Relaxed structures from a DFT study of the 180° domain wall on (11-20) in wurtzite ZnS

They can include metastable forms and reference structures, such as a clean host or a free molecule. Learned potentials proposed many of the starting structures, and made any amorphous part.

The unit cell (ZnS), relaxed in r2SCAN+rVV10:
{"group": "P6_3mc", "cell": {"a": 3.943, "c": 6.08}, "sites": [["S", "2b", "1/3", "2/3", 0.4426], ["Zn", "2b", "1/3", "2/3", 0.0574]]}

The unit cell (ZnS), relaxed in LDA:
{"group": "P6_3mc", "cell": {"a": 3.888, "c": 5.996}, "sites": [["S", "2b", "1/3", "2/3", 0.4426], ["Zn", "2b", "1/3", "2/3", 0.0574]]}

The unit cell (ZnS), relaxed in HSE06:
{"group": "P6_3mc", "cell": {"a": 3.988, "c": 6.133}, "sites": [["S", "2b", "1/3", "2/3", 0.4426], ["Zn", "2b", "1/3", "2/3", 0.0574]]}

The unit cell (ZnS), relaxed in r2SCAN:
{"group": "P6_3mc", "cell": {"a": 3.959, "c": 6.106}, "sites": [["S", "2b", "1/3", "2/3", 0.4423], ["Zn", "2b", "1/3", "2/3", 0.0577]]}

The unit cell (ZnS), relaxed in PBEsol:
{"group": "P6_3mc", "cell": {"a": 3.933, "c": 6.061}, "sites": [["S", "2b", "1/3", "2/3", 0.4426], ["Zn", "2b", "1/3", "2/3", 0.0574]]}
